Relaxed surfaces of KSr6 (R-3)

Miller indices refer to the conventional cell with roughly a = 18.1 Å, c = 4.1 Å. A slab's termination, or an adsorbate's site, needn't be the most stable one. Unless it was free, the lattice is the bulk crystal's, which may come from another functional.

A (11-20) slab (4 K and 24 Sr atoms, net moment 0.4 μB), relaxed in r2SCAN:
28
Lattice="4.2109 0 0 -1.4036 21.1463 0 0 0 33.8732" pbc="T T F"
K -1.216 21.085 7.576
Sr 1.149 17.175 9.482
Sr -0.133 6.426 9.567
Sr 2.27 2.756 10.623
Sr -0.529 13.416 10.573
Sr 1.84 9.707 11.616
Sr -1.032 20.304 11.651
Sr 1.823 5.979 13.143
Sr 3.071 16.552 13.079
Sr 1.428 12.795 14.334
Sr 0.047 2.287 14.441
Sr -0.322 9.131 15.445
Sr 1.001 19.722 15.397
K 0.071 15.838 16.873
K 2.736 5.308 17
Sr 3.129 12.015 18.428
Sr 1.806 1.425 18.477
Sr 2.76 18.859 19.432
Sr 1.379 8.352 19.539
Sr 0.984 15.167 20.73
Sr -0.264 4.594 20.794
Sr 3.839 0.842 22.222
Sr 0.967 11.44 22.258
Sr 3.337 7.731 23.3
Sr 0.538 18.391 23.251
Sr 2.94 14.721 24.307
Sr 1.658 3.972 24.391
K 4.024 0.061 26.297

A (11-20) slab (2 K and 12 Sr atoms, net moment 0.2 μB), relaxed in r2SCAN with the first 6 atoms held:
14
Lattice="4.2109 0 0 1.4036 10.5732 0 0 0 32.5302" pbc="T T F"
Sr 1.551 6.025 12.971
Sr 4.064 2.221 14.314
Sr 4.064 9.091 15.594
K 2.807 5.287 16.937
Sr 1.551 1.482 18.28
Sr 1.551 8.352 19.56
K 0.51 0.077 7.567
Sr 4.367 6.831 9.272
Sr 2.759 3.054 10.496
Sr 2.597 9.853 11.67
Sr 4.003 4.588 20.733
Sr 3.323 0.807 22.14
Sr 3.113 7.639 23.3
Sr 1.394 3.934 24.343

A (21-31) slab (3 K and 18 Sr atoms, net moment 1.1 μB), relaxed in r2SCAN:
21
Lattice="10.6659 0 0 4.5017 11.0928 0 0 0 22.7374" pbc="T T F"
K 9.757 4.796 7.474
Sr 6.992 1.518 8.043
Sr 5.721 6.326 8.017
Sr 4.746 10.952 8.012
Sr 12.553 8 8.105
Sr 8.6 9.573 8.108
Sr 3.044 3.013 8.23
Sr 10.192 2.383 11.152
Sr 4.97 8.619 11.32
Sr 6.148 3.817 11.356
Sr 2.37 5.518 11.417
K 9.003 7.069 11.369
Sr 11.859 10.321 11.381
Sr 3.313 0.661 11.585
Sr 10.462 0.032 14.507
Sr 9.407 4.564 14.629
Sr 5.454 6.137 14.633
Sr 6.513 1.527 14.694
Sr 2.595 3.185 14.725
Sr 12.286 7.812 14.72
K 8.25 9.342 15.263

A (41-50) slab (3 K and 18 Sr atoms, net moment 0.4 μB), relaxed in r2SCAN with the first 10 atoms held:
21
Lattice="4.2109 0 0 -1.4036 27.9739 0 0 0 27.8358" pbc="T T F"
Sr 2.66 25.376 11.659
K 1.404 7.993 12.187
Sr 2.954 18.583 12.716
Sr 1.551 1.157 13.134
Sr 2.66 11.747 13.663
Sr 0.147 22.221 14.173
Sr 2.66 4.838 14.702
Sr -0.147 15.385 15.12
K 1.404 25.976 15.648
Sr 0.147 8.593 16.177
Sr -0.743 24.648 7.875
K -0.782 18.003 8.464
Sr 2.416 0.344 9.203
Sr 1.213 21.676 10.231
Sr -0.053 3.943 10.806
Sr 1.173 15.024 11.341
Sr 1.756 19.034 16.446
Sr 0.066 2.038 17.027
Sr 1.676 12.245 17.638
Sr 1.827 5.64 18.634
Sr 3.637 9.249 19.988

A (21-30) slab (6 K and 36 Sr atoms, net moment 0.9 μB), relaxed in r2SCAN with the first 21 atoms held:
42
Lattice="4.2109 0 0 0 48.4523 0 0 0 31.5055" pbc="T T F"
Sr 0.147 10.403 13.735
Sr 4.064 44.968 13.737
Sr 0.147 3.416 13.776
K 0 17.304 13.774
Sr 4.064 24.205 13.814
Sr 4.064 31.193 13.773
Sr 0.147 38.094 13.812
Sr 1.551 0.021 15.733
Sr 1.257 34.585 15.735
K 1.404 6.922 15.773
Sr 1.257 13.823 15.812
Sr 1.257 20.81 15.771
Sr 1.551 27.711 15.81
Sr 1.551 41.486 15.774
Sr 2.66 24.202 17.733
Sr 2.954 38.091 17.731
Sr 2.66 3.44 17.81
Sr 2.66 10.427 17.769
Sr 2.954 17.328 17.809
Sr 2.954 31.103 17.772
K 2.807 44.991 17.771
K 3.611 0.029 7.52
Sr 3.702 6.712 7.987
K 0.818 38.152 9.58
Sr 1.162 10.18 9.763
Sr 1.431 3.419 9.86
Sr 1.266 45.067 9.932
K 2.122 27.673 11.582
Sr 3.115 -0.001 11.76
Sr 2.645 6.898 11.825
Sr 2.821 13.528 11.826
Sr 2.871 41.591 11.839
Sr 2.592 34.741 11.92
Sr 0.324 27.599 19.558
Sr 4.161 0.244 19.656
Sr 0.158 6.95 19.681
Sr 4.139 20.748 19.691
Sr 3.866 13.825 19.788
Sr 1.523 17.258 21.509
Sr 1.525 3.618 21.684
Sr 1.389 10.391 21.65
Sr 3.223 7.034 23.488
